Relaxed crystal structures

Ti8O15 (C2/m), relaxed in PBEsol:
{"group": "C2/m", "cell": {"a": 10.02, "b": 3.766, "c": 13.953, "beta": 104.45}, "sites": [["Ti", "4i", 0.198, 0, 0.0724], ["Ti", "4i", 0.9544, 0, 0.1406], ["Ti", "4i", 0.1542, 0, 0.3375], ["Ti", "4i", 0.8945, 0, 0.401], ["O", "2a", 0, 0, 0], ["O", "4i", 0.4086, 0, 0.1285], ["O", "4i", 0.7383, 0, 0.0642], ["O", "4i", 0.1517, 0, 0.1946], ["O", "4i", 0.9552, 0, 0.2799], ["O", "4i", 0.3562, 0, 0.3928], ["O", "4i", 0.6927, 0, 0.344], ["O", "4i", 0.0942, 0, 0.4568]]}

Ti17O32 (I-4m2), relaxed in r2SCAN:
{"group": "I-4m2", "cell": {"a": 7.686, "c": 18.968}, "sites": [["Ti", "2a", 0, 0, 0], ["Ti", "8g", 0.2592, 0.2592, 0], ["Ti", "8i", 0.2538, 0, 0.125], ["Ti", "8i", 0.2558, 0, 0.625], ["Ti", "4e", 0, 0, 0.2588], ["Ti", "2c", 0, 0.5, 0.25], ["Ti", "2d", 0, 0.5, 0.75], ["O", "16j", 0.2556, 0.2498, 0.1042], ["O", "8i", 0.2574, 0, 0.0145], ["O", "8i", 0.2333, 0, 0.224], ["O", "8i", 0.2437, 0, 0.5217], ["O", "8i", 0.2521, 0, 0.729], ["O", "4e", 0, 0, 0.1083], ["O", "4e", 0, 0, 0.3547], ["O", "4f", 0, 0.5, 0.1444], ["O", "4f", 0, 0.5, 0.6463]]}

Ti16O31 (Imm2), relaxed in r2SCAN:
{"group": "Imm2", "cell": {"a": 7.537, "b": 7.549, "c": 19.2}, "sites": [["Ti", "8e", 0.2484, 0.25, 0], ["Ti", "4c", 0.2523, 0, 0.1242], ["Ti", "4c", 0.2519, 0, 0.6253], ["Ti", "4d", 0, 0.2526, 0.874], ["Ti", "4d", 0, 0.2513, 0.3763], ["Ti", "2a", 0, 0, 0.2544], ["Ti", "2a", 0, 0, 0.75], ["Ti", "2b", 0, 0.5, 0.2513], ["Ti", "2b", 0, 0.5, 0.746], ["O", "8e", 0.2345, 0.2481, 0.1044], ["O", "8e", 0.2495, 0.2499, 0.8968], ["O", "4c", 0.2388, 0, 0.0207], ["O", "4c", 0.2411, 0, 0.2261], ["O", "4c", 0.2416, 0, 0.5225], ["O", "4c", 0.2499, 0, 0.7289], ["O", "4d", 0, 0.2597, 0.9776], ["O", "4d", 0, 0.2521, 0.7696], ["O", "4d", 0, 0.2577, 0.4803], ["O", "4d", 0, 0.2509, 0.2732], ["O", "2a", 0, 0, 0.3572], ["O", "2a", 0, 0, 0.6456], ["O", "2a", 0, 0, 0.8524], ["O", "2b", 0, 0.5, 0.1477], ["O", "2b", 0, 0.5, 0.3548], ["O", "2b", 0, 0.5, 0.6451], ["O", "2b", 0, 0.5, 0.8518]]}

Ti16O31 (C2/m), relaxed in r2SCAN:
{"group": "I2/m", "cell": {"a": 7.672, "b": 7.537, "c": 19.324, "beta": 89.43}, "sites": [["Ti", "4i", 0.1436, 0, 0.9267], ["Ti", "4i", 0.4055, 0, 0.0667], ["Ti", "4i", 0.1297, 0, 0.4393], ["Ti", "4i", 0.6266, 0, 0.4373], ["Ti", "8j", 0.1216, 0.2553, 0.8086], ["Ti", "8j", 0.6252, 0.2522, 0.8114], ["O", "2a", 0, 0, 0], ["O", "4i", 0.1175, 0, 0.8288], ["O", "4i", 0.6185, 0, 0.8324], ["O", "4i", 0.6384, 0, 0.0359], ["O", "4i", 0.1234, 0, 0.3358], ["O", "4i", 0.619, 0, 0.3314], ["O", "4i", 0.1237, 0, 0.5414], ["O", "4i", 0.6233, 0, 0.5399], ["O", "8j", 0.1282, 0.2521, 0.9121], ["O", "8j", 0.6354, 0.2462, 0.9173], ["O", "8j", 0.1256, 0.2493, 0.7079], ["O", "8j", 0.6271, 0.2496, 0.7099]]}

Ti17O32 (C2/m), relaxed in r2SCAN:
{"group": "C2/m", "cell": {"a": 10.042, "b": 3.775, "c": 29.398, "beta": 96.73}, "sites": [["Ti", "2c", 0, 0, 0.5], ["Ti", "4i", 0.1843, 0, 0.0337], ["Ti", "4i", 0.9291, 0, 0.0646], ["Ti", "4i", 0.0914, 0, 0.1562], ["Ti", "4i", 0.8197, 0, 0.1855], ["Ti", "4i", 0.9954, 0, 0.2775], ["Ti", "4i", 0.7237, 0, 0.3068], ["Ti", "4i", 0.8993, 0, 0.3993], ["Ti", "4i", 0.6405, 0, 0.432], ["O", "2a", 0, 0, 0], ["O", "2d", 0, 0.5, 0.5], ["O", "4i", 0.3859, 0, 0.0598], ["O", "4i", 0.7261, 0, 0.0299], ["O", "4i", 0.1161, 0, 0.0909], ["O", "4i", 0.9031, 0, 0.1305], ["O", "4i", 0.2825, 0, 0.1829], ["O", "4i", 0.6284, 0, 0.1603], ["O", "4i", 0.0083, 0, 0.2126], ["O", "4i", 0.8038, 0, 0.2529], ["O", "4i", 0.1845, 0, 0.3061], ["O", "4i", 0.5319, 0, 0.2827], ["O", "4i", 0.9097, 0, 0.3341], ["O", "4i", 0.7082, 0, 0.3771], ["O", "4i", 0.0919, 0, 0.4405], ["O", "4i", 0.4456, 0, 0.403], ["O", "4i", 0.8194, 0, 0.4587]]}

Ti8O15 (C2/m), relaxed in r2SCAN:
{"group": "C2/m", "cell": {"a": 10.073, "b": 3.803, "c": 27.221, "beta": 97.31}, "sites": [["Ti", "4i", 0.1299, 0, 0.0147], ["Ti", "4i", 0.8052, 0, 0.0886], ["Ti", "4i", 0.0975, 0, 0.1256], ["Ti", "4i", 0.9866, 0, 0.2222], ["Ti", "4i", 0.285, 0, 0.2556], ["Ti", "4i", 0.1692, 0, 0.3528], ["Ti", "4i", 0.467, 0, 0.3862], ["Ti", "4i", 0.3512, 0, 0.4833], ["O", "4i", 0.6846, 0, 0.0185], ["O", "4i", 0.2588, 0, 0.0836], ["O", "4i", 0.6303, 0, 0.1174], ["O", "4i", 0.9735, 0, 0.0537], ["O", "4i", 0.9248, 0, 0.1482], ["O", "4i", 0.159, 0, 0.1928], ["O", "4i", 0.816, 0, 0.2487], ["O", "4i", 0.4529, 0, 0.2247], ["O", "4i", 0.1103, 0, 0.2806], ["O", "4i", 0.3419, 0, 0.3247], ["O", "4i", 0.9988, 0, 0.3803], ["O", "4i", 0.6362, 0, 0.3568], ["O", "4i", 0.2932, 0, 0.4123], ["O", "4i", 0.5244, 0, 0.4563], ["O", "4i", 0.8187, 0, 0.4883]]}
